Relaxed structures: amorphous Hf59La32Sr9 oxynitride with 30% N

A learned potential made each cell by melting and quenching, and DFT then relaxed it at 0 K.

A cell of the glass, with its volume free (Hf24La13N19O43Sr4), relaxed in r2SCAN+rVV10:
103
Lattice="11.636 0 0 0 11.636 0 0 0 11.636" pbc="T T T"
N 1.7 1.093 0.242
La 4.16 6.269 0.242
O 8.94 3.942 0.395
N 8.2 8.073 0.449
Hf 0.417 5.979 0.605
Hf 6.02 0.747 0.917
O 0.933 4.026 0.867
N 2.042 7.081 0.904
O 5.277 8.42 0.858
O 10.118 1.398 1.297
Hf 7.004 3.73 1.494
Hf 6.974 9.26 1.616
La 2.926 2.556 1.717
O 9.279 10.117 1.724
La 0.414 0.012 1.877
O 3.992 4.64 1.907
La 3.778 10.15 1.914
O 1.404 9.382 2.052
O 5.602 2.367 2.161
Sr 10.726 3.608 2.413
La 9.604 7.691 2.391
N 6.325 11.09 2.572
N 11.563 6.34 2.665
O 8.31 2.801 2.849
Hf 1.566 7.497 2.981
La 8.67 0.375 3.123
O 0.825 2.198 3.062
N 6.613 5.033 3.116
N 3.069 0.322 3.219
N 7.321 8.283 3.426
Hf 4.576 4.829 3.775
O 3.047 6.279 3.761
O 3.959 9.109 4.004
O 3.462 3.141 4.216
O 8.986 5.77 4.288
La 5.254 1.416 4.427
O 0.799 11.325 4.449
Hf 7.13 6.626 4.481
Hf 1.948 1.681 4.592
Hf 8.213 3.808 4.59
Hf 2.604 10.445 4.904
O 9.686 10.965 4.863
N 1.502 8.307 4.965
O 7.134 0.274 5.095
O 9.352 2.14 5.203
O 5.188 6.368 5.165
La 6.242 9.721 5.217
Hf 3.336 7.463 5.443
N 6.439 3.494 5.525
Sr 10.962 6.69 5.657
N 3.565 0.417 5.883
Hf 11.249 10.433 6.006
O 7.398 7.722 6.331
Hf 8.671 0.545 6.415
N 1.135 1.954 6.408
O 4.335 8.88 6.545
O 8.969 4.329 6.62
O 10.222 8.766 6.564
O 1.595 10.481 6.748
O 7.775 10.469 7.211
La 10.876 2.855 7.338
O 3.031 6.528 7.256
N 10.508 0.091 7.421
Hf 7.315 3.559 7.358
Hf 2.341 0.812 7.499
O 0.126 6.354 7.765
Sr 5.558 6.782 7.768
Hf 8.551 8.628 7.818
N 7.856 1.725 7.961
O 1.137 3.936 8.286
La 2.761 9.195 8.381
O 6.316 4.626 8.706
Hf 1.834 5.764 8.701
O 9.075 6.905 8.764
O 3.273 1.788 9.104
N 1.412 11.405 9.142
O 6.972 8.923 9.239
O 4.668 10.743 9.25
O 10.098 9.332 9.284
La 7.03 11.501 9.26
Hf 11.009 7.238 9.442
Hf 11.019 11.423 9.403
N 1.407 7.799 9.649
O 10.705 1.912 9.763
O 4.541 7.511 9.785
La 4.99 3.233 10.035
O 3.125 4.755 10.167
O 0.052 5.426 10.252
La 1.115 3.042 10.41
Hf 2.898 0.169 10.538
Hf 5.23 9.211 10.498
O 9.156 11.509 10.567
Sr 7.972 5.959 10.679
N 3.141 9.803 11.184
Hf 9.242 1.962 11.291
Hf 9.576 9.459 11.371
O 11.509 10.364 11.383
N 7.216 1.9 11.473
Hf 1.305 8.822 11.496
O 6.439 10.612 11.508
O 4.387 1.264 11.58
O 6.053 4.706 11.605
N 10.881 7.716 11.618

A cell of the glass, with its volume free (Hf24La12N18O42Sr3), relaxed in r2SCAN+rVV10:
99
Lattice="11.3646 0 0 0 11.3646 0 0 0 11.3646" pbc="T T T"
Hf 6.933 4.836 0.21
O 1.223 0.323 0.308
N 6.748 6.858 0.267
N 4.501 8.922 0.334
La 8.043 0.543 0.587
Hf 1.199 2.31 0.717
O 1.197 4.547 0.742
Sr 4.152 0.042 0.945
O 1.249 8.661 0.902
N 9.941 6.426 1.002
O 2.873 6.522 0.973
Hf 9.997 4.147 1.106
Hf 8.571 7.981 1.088
O 7.289 9.635 1.098
Hf 0.088 10.201 1.13
Hf 3.352 4.53 1.433
N 3.101 2.433 1.5
Hf 0.642 6.59 1.501
O 6.149 1.08 1.775
N 8.109 4.102 1.767
O 5.173 4.991 2.206
La 5.216 7.478 2.178
O 9.945 9.16 2.182
N 11.173 2.456 2.254
O 8.815 0.774 2.805
O 10.897 5.041 2.846
O 7.57 7.622 2.855
O 0.508 10.783 3.023
La 6.998 2.548 3.203
N 0.909 7.453 3.427
Hf 3.216 1.944 3.52
N 2.61 4.411 3.518
Hf 10.605 0.999 3.635
La 7.946 9.902 3.734
O 3.879 0.106 3.837
La 8.761 5.873 3.762
Hf 0.545 3.648 3.968
N 3.989 6.833 4.207
Hf 11.142 9.058 4.211
Hf 4.691 4.907 4.268
O 6.732 4.716 4.405
O 1.564 1.921 4.613
N 4.687 2.59 4.734
Hf 2.021 6.267 4.68
O 9.489 8.051 4.849
Sr 3.207 9.331 4.777
O 9.925 10.774 4.809
O 10.322 2.525 4.971
N 5.996 9.983 5.009
Hf 5.429 0.565 5.383
O 7.201 1.482 5.368
N 0.812 4.655 5.739
O 0.933 9.257 5.748
O 8.918 5.35 6.017
O 4.486 4.781 6.277
O 2.293 6.894 6.549
Sr 9.183 0.827 6.596
La 2.767 3.068 6.627
La 6.776 3.854 6.611
O 6.571 7.359 6.835
Hf 10.494 4.413 6.914
La 8.868 7.498 7.006
Hf 6.091 9.362 6.997
O 3.794 9.252 7.088
N 5.462 0.047 7.373
O 8.063 9.789 7.484
O 8.779 3.167 7.569
O 2.405 0.784 7.742
La 4.296 6.635 7.659
La 1.146 8.356 7.883
N 10.616 6.07 8.204
O 11.269 3.105 8.322
N 5.545 2.889 8.387
O 10.846 9.96 8.35
Hf 3.673 10.815 8.459
O 3.172 4.323 8.561
O 5.442 8.742 8.925
O 9.451 0.841 9.026
Hf 6.24 1.072 9.028
La 0.56 0.699 9.289
Hf 9.11 10.088 9.319
O 2.783 7.008 9.356
Hf 9.236 2.893 9.506
La 1.248 4.885 9.571
O 2.29 9.794 9.622
Hf 4.082 2.948 9.801
N 4.504 0.804 9.948
O 7.184 10.705 10.004
O 2.003 2.593 10.176
Hf 9.873 6.508 10.157
N 8.723 8.197 10.157
O 7.515 2.218 10.352
N 8.797 4.726 10.49
O 0.478 6.858 10.671
Hf 6.303 8.802 10.683
O 10.638 2.688 11.012
Hf 2.763 8.171 10.959
O 10.058 10.631 11.124
O 4.871 4.199 11.156

A cell of the glass, with its volume free (Hf22La13N17O42Sr4), relaxed in r2SCAN+rVV10:
98
Lattice="11.4694 0 0 0 11.4694 0 0 0 11.4694" pbc="T T T"
N 7.736 0.838 0.008
Hf 7.018 3.062 0.211
Hf 8.051 8.647 0.185
O 11.425 5.866 0.348
N 4.085 10.72 0.274
Hf 2.392 0.698 0.545
La 2.314 6.433 0.483
O 0.132 1.021 0.789
O 9.025 3.385 0.827
La 0.258 3.642 0.75
N 6.264 4.679 1.119
O 2.712 8.68 1.139
O 6.206 8.19 1.185
La 4.037 3.731 1.321
O 9.073 10.076 1.413
Hf 4.754 9.452 1.716
O 1.392 10.832 1.924
O 1.904 4.554 2.017
Hf 7.841 0.15 2.147
O 9.586 1.333 2.067
O 3.482 1.441 2.132
O 8.795 7.655 2.121
O 4.107 6.192 2.397
O 7.016 2.063 2.588
N 5.902 10.935 2.594
La 6.482 6.382 2.806
Hf 11.087 0.177 2.852
Hf 8.789 3.204 2.889
Sr 10.582 6.143 2.911
Hf 1.836 9.073 2.899
O 10.768 3.684 2.985
O 1.31 7.204 2.974
Hf 5.049 1.344 3.359
Hf 9.121 9.019 3.542
O 11.319 9.636 3.505
O 3.716 9.255 3.584
O 8.112 4.895 3.654
O 4.85 3.299 3.84
N 9.079 11.112 3.866
La 2.642 5.516 4.041
O 0.469 1.126 4.416
O 7.282 8.705 4.362
O 3.903 0.576 4.901
N 9.113 2.546 4.937
Hf 11.137 3.161 4.967
O 9.823 7.718 5.019
O 6.525 0.89 5.082
O 1.927 3.311 5.073
La 5.492 10.121 5.1
La 6.631 3.597 5.288
N 0.246 5.142 5.306
O 5.951 6.162 5.33
Hf 8.441 0.706 5.628
Hf 2.326 1.464 5.712
Sr 11.312 10.115 5.988
Hf 10.871 6.569 6.453
La 7.788 7.665 6.483
O 9.095 10.476 6.67
N 2.991 5.871 6.853
O 1.638 11.42 6.864
O 11.346 2.958 7
Hf 1.609 4.274 6.994
Hf 5.014 5.859 7.029
N 0.589 8.129 6.99
O 6.409 9.569 7.195
N 5.777 4.092 7.367
O 8.234 1.485 7.554
N 2.684 2.39 7.565
N 9.237 6.113 7.604
Hf 1.947 7.396 8.13
O 0.655 5.65 8.211
La 8.778 3.636 8.259
O 5.995 7.111 8.27
N 3.416 9.303 8.364
Hf 3.028 11.313 8.357
La 8.43 10.866 8.835
Hf 5.442 8.962 8.878
O 4.911 0.374 8.996
Sr 0.522 1.693 8.994
La 4.489 3.028 9.163
O 10.253 0.254 9.917
O 7.101 3.904 9.898
La 10.354 6.72 9.906
O 10.253 2.992 10.05
N 1.344 7.942 10.107
N 1.99 11.188 10.059
O 9.506 8.943 10.206
N 6.722 9.75 10.291
O 4.415 7.938 10.456
Hf 2.873 9.251 10.513
O 3.855 4.938 10.63
La 6.013 6.061 10.658
Hf 5.699 0.198 10.882
O 8.203 6.809 10.959
O 2.136 2.503 11.205
Sr 11.309 10.021 11.182
N 5.199 2.127 11.297
Hf 9.673 1.514 11.392

A cell of the glass, with its volume free (Hf24La13N19O42Sr3), relaxed in r2SCAN+rVV10:
101
Lattice="11.4529 0 0 0 11.4529 0 0 0 11.4529" pbc="T T T"
Sr 7.074 11.295 0.04
La 11.068 9.775 0.13
O 2.994 5.884 0.2
Hf 4.774 2.077 0.27
Hf 7.026 8.139 0.288
O 1.571 8.558 0.394
O 0.366 5.548 0.481
La 3.845 9.738 0.545
N 5.508 4.081 0.632
O 9.093 8.378 0.815
Hf 4.897 5.993 0.886
O 2.848 2.433 1.047
Hf 1.23 1.153 1.211
O 6.117 9.555 1.383
N 11.185 2.6 1.513
O 9.441 5.746 1.857
O 10.925 11.405 1.9
O 5.22 0.854 2.033
N 8.344 1.597 1.997
Hf 11.048 4.555 2.081
O 6.499 6.796 2.073
La 1.866 7.09 2.217
N 2.261 11.132 2.327
La 7.519 4.61 2.597
O 4.023 6.054 2.714
O 0.204 8.684 2.777
Hf 6.821 1.254 3.348
Hf 9.996 1.793 3.282
La 9.511 7.889 3.373
Hf 4.066 11.142 3.368
N 0.887 5.306 3.463
Hf 0.394 10.555 3.514
N 9.888 3.738 3.808
O 3.761 9.155 3.75
N 6.108 3.018 3.883
La 3.36 4.254 4.149
La 5.552 7.589 4.072
O 0.332 1.204 4.182
N 6.073 11.111 4.539
N 10.04 10.108 4.575
O 7.013 5.512 4.693
O 7.635 8.542 4.699
O 3.565 0.901 4.828
O 8.436 1.141 4.897
Hf 11.077 4.848 5.04
O 3.171 6.417 5.322
O 10.007 6.514 5.29
Hf 8.038 10.39 5.369
O 1.279 10.648 5.466
O 1.549 3.378 5.558
Hf 1.717 1.282 5.717
Hf 6.547 3.747 5.67
La 2.743 8.802 6.041
N 4.652 4.197 6.159
Hf 5.231 0.375 6.376
O 0.583 8.136 6.537
Hf 10.939 9.933 6.516
Sr 7.788 6.779 6.619
O 5.499 7.324 6.632
O 8.509 3.599 6.755
Hf 8.264 1.504 7.048
Hf 4.036 5.97 7.033
N 6.235 2.088 7.084
N 11.217 4.964 7.146
O 3.542 1.578 7.231
O 4.044 10.421 7.202
N 7.066 10.911 7.22
N 9.683 11.4 7.224
N 9.389 8.667 7.337
N 0.925 1.619 7.563
Hf 1.266 3.688 7.636
Hf 10.722 7.047 7.569
O 3.191 7.568 7.948
Hf 4.571 3.134 8.071
O 0.572 10.402 8.314
Hf 9.729 4.073 8.382
N 2.906 4.619 8.388
O 9.125 5.976 8.538
Hf 8.473 10.04 8.564
O 9.36 2.048 8.731
Sr 5.234 8.851 8.653
Hf 11.048 0.628 8.76
O 5.917 4.568 8.775
La 2.81 0.181 9.112
O 0.093 3.636 9.399
O 11.286 7.449 9.461
O 3.852 2.503 9.936
La 2.133 7.381 9.925
O 3.179 9.515 9.876
N 7.305 9.183 9.998
O 9.504 11.108 10.123
O 8.92 4.07 10.44
Hf 6.843 4.207 10.462
N 0.72 0.684 10.747
O 6.745 2.161 10.774
O 4.626 0.167 10.918
La 1.981 3.954 10.858
La 9.722 6.357 10.953
O 7.234 6.108 11.126
O 4.981 7.686 11.19
La 9.546 1.952 11.323

A cell of the glass, with its volume free (Hf24La12N18O43Sr4), relaxed in r2SCAN+rVV10:
101
Lattice="11.5967 0 0 0 11.5967 0 0 0 11.5967" pbc="T T T"
La 7.007 8.734 0.056
O 4.565 10.468 0.22
Hf 6.549 1.961 0.331
O 8.222 0.87 0.482
O 2.574 0.847 0.614
N 0.499 3.251 0.65
La 0.611 10.636 0.685
N 8.817 7.011 0.834
Hf 0.939 5.222 0.932
La 4.683 5.191 0.91
N 0.517 8.17 0.914
O 5.107 7.408 1.177
O 9.094 4.187 1.432
La 9.996 2.114 1.542
O 5.537 0.947 1.741
O 6.094 3.479 1.652
Hf 1.751 2.233 1.903
N 2.587 9.556 2.028
Hf 3.896 11.127 2.07
N 2.785 3.933 2.245
N 7.435 9.051 2.408
Hf 8.772 7.612 2.743
La 7.308 11.291 2.848
O 0.859 5.879 2.877
Hf 1.133 8.208 2.904
O 0.14 1.38 3.087
O 2.792 0.952 3.261
La 7.628 4.105 3.273
N 8.584 1.716 3.52
O 10.579 7.974 3.54
Sr 5.151 8.126 3.531
Sr 4.679 2.477 3.588
O 4.79 5.452 3.731
N 5.142 10.714 3.665
Hf 2.771 5.293 3.809
O 8.224 6.152 3.942
O 2.705 7.351 3.975
N 0.723 9.816 4.175
Hf 1.414 0.077 4.611
Sr 10.644 5.618 4.804
Hf 10.045 1.139 4.866
O 6.571 3.375 5.19
Hf 10.755 9.019 5.408
O 2.93 4.25 5.451
N 9.553 10.862 5.628
Hf 4.739 10.967 5.625
O 4.877 1.504 5.865
N 0.221 1.146 6.04
O 0.172 7.283 5.974
La 2.274 8.667 6.01
N 2.754 11.197 5.967
La 5.272 4.999 6.135
N 4.637 8.95 6.111
Hf 6.962 1.612 6.171
O 9.058 8.134 6.187
O 9.021 2.001 6.333
O 9.738 4.568 6.802
N 6.604 11.212 6.789
Hf 8.039 9.701 6.949
La 2.66 2.157 7.079
N 0.246 9.788 7.104
Hf 10.758 11.517 7.459
O 4.795 6.621 7.765
O 4.339 3.701 7.911
Hf 8.911 3.284 8.029
Sr 9.928 6.625 7.987
O 6.88 8.41 8.049
N 7.043 2.065 8.114
O 7.077 4.762 8.093
Hf 4.799 8.774 8.105
O 9.07 10.548 8.379
O 1.551 3.859 8.545
O 2.696 8.354 8.485
Hf 6.326 0.213 8.891
O 9.934 1.502 8.851
O 4.58 10.75 8.882
La 2.953 5.519 9.025
Hf 0.898 9.381 8.968
O 2.336 1.221 9.217
Hf 6.361 6.452 9.151
Hf 5.831 3.41 9.256
O 11.389 11.025 9.43
O 11.327 7.915 9.533
O 9.829 4.121 9.639
La 0.308 2.484 9.914
O 8.206 6.596 9.968
O 5.289 8.025 10.07
N 5.137 5.152 10.179
O 7.374 10.884 10.244
N 5.292 1.561 10.279
Hf 9.416 11.414 10.346
Hf 3.538 0.196 10.425
O 2.116 10.221 10.504
O 7.392 3.543 10.799
Hf 8.93 5.062 11.225
O 10.954 5.725 11.368
O 2.497 5.872 11.449
Hf 10.517 7.765 11.419
O 9.8 9.727 11.372
O 10.845 0.759 11.506
La 3.31 8.38 11.585

A cell of the glass, with its volume free (Hf22La13N17O41Sr3), relaxed in r2SCAN+rVV10:
96
Lattice="11.3264 0 0 0 11.3264 0 0 0 11.3264" pbc="T T T"
N 7.904 6.879 0.016
Hf 1.199 0.832 0.103
O 9.708 10.665 0.1
Sr 4.026 10.092 0.242
La 11.291 8.719 0.273
O 1.761 2.759 0.395
Hf 5.849 7.023 0.377
N 10.884 6.329 0.683
O 4.635 5.515 0.856
N 8.85 4.111 1.042
N 4.63 1.736 1.445
N 10.952 1.569 1.723
Hf 8.741 6.035 1.695
O 8.186 1.325 1.815
O 5.212 8.256 1.822
O 2.287 11.081 1.751
La 6.003 3.8 1.95
Hf 9.64 11.222 2.018
O 2.028 4.938 2.054
O 1.755 7.842 2.076
Hf 1.008 3.114 2.205
O 8.069 9.664 2.362
Hf 0.503 6.182 2.542
O 11.077 9.813 2.469
Hf 9.316 2.994 2.612
O 6.966 5.983 2.598
Hf 3.569 0.875 2.971
O 4.985 10.675 3.232
N 10.912 4.157 3.272
La 3.965 6.743 3.303
O 9.91 6.718 3.32
Hf 6.305 9.146 3.372
Hf 1.633 9.479 3.37
O 2.152 2.309 3.566
O 7.614 3.246 3.713
La 6.93 0.865 3.861
O 9.395 0.321 4.181
O 4.697 4.715 4.196
La 9.565 8.856 4.252
O 2.17 11.134 4.39
O 1.393 6.112 4.548
O 4.615 1.58 4.693
N 5.847 7.669 4.677
O 3.004 8.539 4.663
O 0.499 8.557 4.696
N 7.339 9.993 5.045
Sr 0.245 1.214 5.109
La 2.486 4.124 5.116
La 6.831 5.426 5.149
La 10.393 5.418 5.549
Hf 1.751 7.535 6.093
O 8.643 4.208 6.172
N 8.498 7.32 6.248
O 0.403 3.615 6.338
La 3.483 10.624 6.26
N 7.078 1.246 6.407
Hf 5.283 2.291 6.427
Hf 6.711 8.534 6.402
Hf 8.782 11.133 6.371
N 10.427 9.89 6.506
O 3.127 6.051 6.576
O 3.569 3.408 7.01
O 0.008 7.05 7.076
N 9.85 1.432 7.178
O 6.136 3.999 7.172
N 1.533 1.088 7.443
Hf 8.252 2.711 7.436
Hf 9.669 8.348 7.538
N 5.231 9.594 7.49
O 5.597 6.753 7.565
O 2.476 8.838 7.581
N 4.585 1.022 7.805
Hf 4.415 5.068 7.906
N 7.991 9.89 7.928
Hf 0.004 2.68 8.099
Hf 6.308 11.261 8.3
La 0.366 10.728 8.449
Hf 4.327 8.041 8.525
Hf 2.928 2.078 8.584
O 9.609 3.607 8.943
O 7.398 1.675 9.026
O 1.549 3.591 9.055
O 3.494 6.206 9.26
O 4.271 3.485 9.637
O 10.042 8.135 9.563
O 11.281 1.323 9.892
La 9.642 5.807 10.051
O 3.059 0.995 10.331
N 5.199 8.297 10.308
O 5.919 11.283 10.344
Sr 7.847 9.342 10.529
O 1.349 10.223 10.6
Hf 5.123 1.819 10.772
La 8.79 2.028 10.799
La 2.654 4.804 10.939
O 6.607 2.981 11.224
